Relaxed structures from a DFT study of CH3CCH adsorbed on Si-terminated hexagonal MoSi2(10-11)

They can include metastable forms and reference structures, such as a clean host or a free molecule. Learned potentials proposed many of the starting structures, and made any amorphous part.

A slab (C3H4Mo18Si42), relaxed in rev-vdW-DF2 with the first 27 atoms held:
67
Lattice="10.3614 0 0 -1.1248 10.3002 0 0 0 25" pbc="T T F"
Si 4.466 0.665 6
Si 9.451 2.389 6.018
Si 7.545 4.098 6
Si 2.169 5.822 6.018
Si 0.262 7.532 6
Si 5.248 9.255 6.018
Si 1.502 1.751 6.596
Si 4.58 5.184 6.596
Si 7.659 8.617 6.596
Si 7.383 1.099 7.139
Mo 5.476 2.832 7.148
Si 0.1 4.532 7.139
Mo 8.555 6.265 7.148
Si 3.179 7.965 7.139
Mo 1.273 9.699 7.148
Mo 9.818 0.487 7.717
Mo 2.536 3.92 7.717
Mo 5.614 7.354 7.717
Si 3.408 1.566 8.296
Mo 8.417 3.292 8.287
Si 6.487 4.999 8.296
Mo 1.134 6.726 8.287
Si -0.796 8.433 8.296
Mo 4.213 10.159 8.287
Si 0.491 2.657 8.839
Si 3.57 6.09 8.839
Si 6.649 9.524 8.839
Si 1.386 0.369 9.38
Si 6.355 2.097 9.422
Si 4.47 3.798 9.372
Si 9.445 5.537 9.421
Si 7.552 7.24 9.366
Si 2.161 8.98 9.44
Si 4.577 8.335 10.04
Si 8.771 1.483 10.078
Si 1.486 4.902 10.069
Mo 2.343 2.547 10.503
Mo 5.418 5.99 10.479
Mo 8.509 9.428 10.481
Si 7.359 4.276 10.578
Si 0.071 7.704 10.586
Si 4.256 0.801 10.672
Mo 2.501 7.044 11.132
Mo 6.716 0.208 11.158
Mo 9.784 3.644 11.166
Mo 5.272 3.063 11.612
Mo 8.335 6.486 11.601
Mo 1.022 9.878 11.681
Si 0.288 1.28 11.834
Si 3.403 4.731 11.814
Si 6.469 8.153 11.829
Si 7.676 2.413 12.213
Si 0.39 5.862 12.218
Si 3.549 9.179 12.307
Si 8.777 0.031 12.833
Si 1.429 3.505 12.818
Si 6.319 5.165 12.826
Si 4.593 6.871 12.823
Si 9.307 8.578 12.832
Si 3.318 2.06 12.902
C 2.82 0.47 13.747
C 2.387 9.552 13.722
H 2.063 0.598 14.533
H 2.229 7.498 14.46
C 2.123 8.536 14.805
H 1.109 8.661 15.219
H 2.849 8.691 15.623

A slab (C3H4Mo18Si42), relaxed in rev-vdW-DF2 with the first 27 atoms held:
67
Lattice="10.3614 0 0 -1.1248 10.3002 0 0 0 25" pbc="T T F"
Si 4.466 0.665 6
Si 9.451 2.389 6.018
Si 7.545 4.098 6
Si 2.169 5.822 6.018
Si 0.262 7.532 6
Si 5.248 9.255 6.018
Si 1.502 1.751 6.596
Si 4.58 5.184 6.596
Si 7.659 8.617 6.596
Si 7.383 1.099 7.139
Mo 5.476 2.832 7.148
Si 0.1 4.532 7.139
Mo 8.555 6.265 7.148
Si 3.179 7.965 7.139
Mo 1.273 9.699 7.148
Mo 9.818 0.487 7.717
Mo 2.536 3.92 7.717
Mo 5.614 7.354 7.717
Si 3.408 1.566 8.296
Mo 8.417 3.292 8.287
Si 6.487 4.999 8.296
Mo 1.134 6.726 8.287
Si -0.796 8.433 8.296
Mo 4.213 10.159 8.287
Si 0.491 2.657 8.839
Si 3.57 6.09 8.839
Si 6.649 9.524 8.839
Si 1.386 0.369 9.379
Si 6.353 2.099 9.422
Si 4.468 3.799 9.375
Si 9.444 5.534 9.424
Si 7.553 7.239 9.365
Si 2.164 8.981 9.44
Si 4.579 8.331 10.031
Si 8.771 1.484 10.075
Si 1.486 4.903 10.072
Mo 2.342 2.546 10.505
Mo 5.417 5.989 10.481
Mo 8.509 9.428 10.479
Si 7.356 4.275 10.582
Si 0.07 7.707 10.585
Si 4.255 0.807 10.666
Mo 2.499 7.051 11.136
Mo 6.717 0.207 11.15
Mo 9.785 3.642 11.172
Mo 5.268 3.058 11.615
Mo 8.332 6.487 11.602
Mo 1.021 9.885 11.686
Si 0.287 1.279 11.821
Si 3.4 4.731 11.819
Si 6.46 8.147 11.832
Si 7.673 2.409 12.213
Si 0.388 5.87 12.224
Si 3.577 9.188 12.28
Si 8.772 0.023 12.827
Si 1.448 3.521 12.812
Si 6.31 5.168 12.83
Si 4.572 6.867 12.832
Si 9.31 8.575 12.83
Si 3.298 2.026 12.912
C 2.396 9.562 13.646
C 2.799 0.448 13.824
H 2.172 8.717 14.314
H 1.051 1.263 14.858
C 1.892 0.578 15.031
H 0.358 9.894 15.312
H 2.47 0.971 15.885

A slab (C3H4Mo18Si42), relaxed in rev-vdW-DF2 with the first 27 atoms held:
67
Lattice="10.3614 0 0 -1.1248 10.3002 0 0 0 25" pbc="T T F"
Si 4.466 0.665 6
Si 9.451 2.389 6.018
Si 7.545 4.098 6
Si 2.169 5.822 6.018
Si 0.262 7.532 6
Si 5.248 9.255 6.018
Si 1.502 1.751 6.596
Si 4.58 5.184 6.596
Si 7.659 8.617 6.596
Si 7.383 1.099 7.139
Mo 5.476 2.832 7.148
Si 0.1 4.532 7.139
Mo 8.555 6.265 7.148
Si 3.179 7.965 7.139
Mo 1.273 9.699 7.148
Mo 9.818 0.487 7.717
Mo 2.536 3.92 7.717
Mo 5.614 7.354 7.717
Si 3.408 1.566 8.296
Mo 8.417 3.292 8.287
Si 6.487 4.999 8.296
Mo 1.134 6.726 8.287
Si -0.796 8.433 8.296
Mo 4.213 10.159 8.287
Si 0.491 2.657 8.839
Si 3.57 6.09 8.839
Si 6.649 9.524 8.839
Si 1.38 0.377 9.348
Si 7.573 7.228 9.344
Si 4.473 3.804 9.37
Si 9.455 5.537 9.418
Si 2.143 8.971 9.425
Si 6.347 2.077 9.455
Si 8.743 1.48 10.107
Si 1.49 4.916 10.072
Si 4.539 8.377 10.122
Mo 2.339 2.562 10.468
Mo 5.43 6.008 10.481
Mo 8.473 9.425 10.488
Si 4.285 0.824 10.617
Si 7.344 4.268 10.58
Si 0.088 7.705 10.58
Mo 9.768 3.644 11.151
Mo 2.547 7.054 11.228
Mo 6.734 0.153 11.334
Mo 5.239 3.072 11.626
Mo 8.38 6.453 11.601
Si 6.559 8.088 11.646
Mo 1.005 9.95 11.565
Si 0.335 1.356 11.795
Si 3.346 4.668 11.817
Si 0.416 5.84 12.245
Si 7.656 2.472 12.265
Si 3.187 9.264 12.358
Si 3.152 1.755 12.809
Si 6.341 5.182 12.828
Si 4.577 6.852 12.831
Si -0.932 8.549 12.809
Si 9.016 0.093 12.878
Si 1.443 3.478 12.852
C 5.578 8.586 13.269
C 4.668 9.724 13.361
H 6.3 8.508 14.103
C 5.798 0.211 14.648
H 5.216 1.138 14.569
H 6.831 0.478 14.934
H 4.242 9.907 15.466

A slab (C3H4Mo18Si42), relaxed in rev-vdW-DF2 with the first 27 atoms held:
67
Lattice="10.3614 0 0 -1.1248 10.3002 0 0 0 25" pbc="T T F"
Si 4.466 0.665 6
Si 9.451 2.389 6.018
Si 7.545 4.098 6
Si 2.169 5.822 6.018
Si 0.262 7.532 6
Si 5.248 9.255 6.018
Si 1.502 1.751 6.596
Si 4.58 5.184 6.596
Si 7.659 8.617 6.596
Si 7.383 1.099 7.139
Mo 5.476 2.832 7.148
Si 0.1 4.532 7.139
Mo 8.555 6.265 7.148
Si 3.179 7.965 7.139
Mo 1.273 9.699 7.148
Mo 9.818 0.487 7.717
Mo 2.536 3.92 7.717
Mo 5.614 7.354 7.717
Si 3.408 1.566 8.296
Mo 8.417 3.292 8.287
Si 6.487 4.999 8.296
Mo 1.134 6.726 8.287
Si -0.796 8.433 8.296
Mo 4.213 10.159 8.287
Si 0.491 2.657 8.839
Si 3.57 6.09 8.839
Si 6.649 9.524 8.839
Si 1.387 0.375 9.38
Si 6.367 2.107 9.423
Si 4.465 3.804 9.378
Si 9.441 5.554 9.419
Si 7.541 7.241 9.374
Si 2.149 8.955 9.425
Si 8.768 1.47 10.071
Si 1.477 4.917 10.076
Si 4.561 8.345 10.088
Si 4.288 0.819 10.52
Mo 5.42 5.993 10.474
Mo 8.49 9.42 10.477
Mo 2.333 2.541 10.596
Si 7.338 4.279 10.577
Si 0.072 7.696 10.595
Mo 9.733 3.649 11.122
Mo 6.712 0.189 11.175
Mo 2.508 7.052 11.203
Mo 5.271 3.03 11.607
Mo 8.338 6.489 11.606
Mo 1.059 9.888 11.598
Si 0.281 1.259 11.817
Si 3.412 4.708 11.81
Si 6.478 8.147 11.828
Si 7.675 2.421 12.207
Si 3.439 9.332 12.241
Si 0.355 5.817 12.261
Si 8.795 0.016 12.843
Si 3.439 1.578 12.817
Si 1.308 3.571 12.755
Si 6.315 5.153 12.823
Si 4.577 6.866 12.829
Si 9.378 8.593 12.824
C 2.681 2.051 14.474
C 1.655 2.934 14.48
H 3.06 1.607 15.407
H -0.168 3.176 15.601
C 0.906 3.412 15.689
H 0.979 4.507 15.794
H 1.292 2.947 16.608
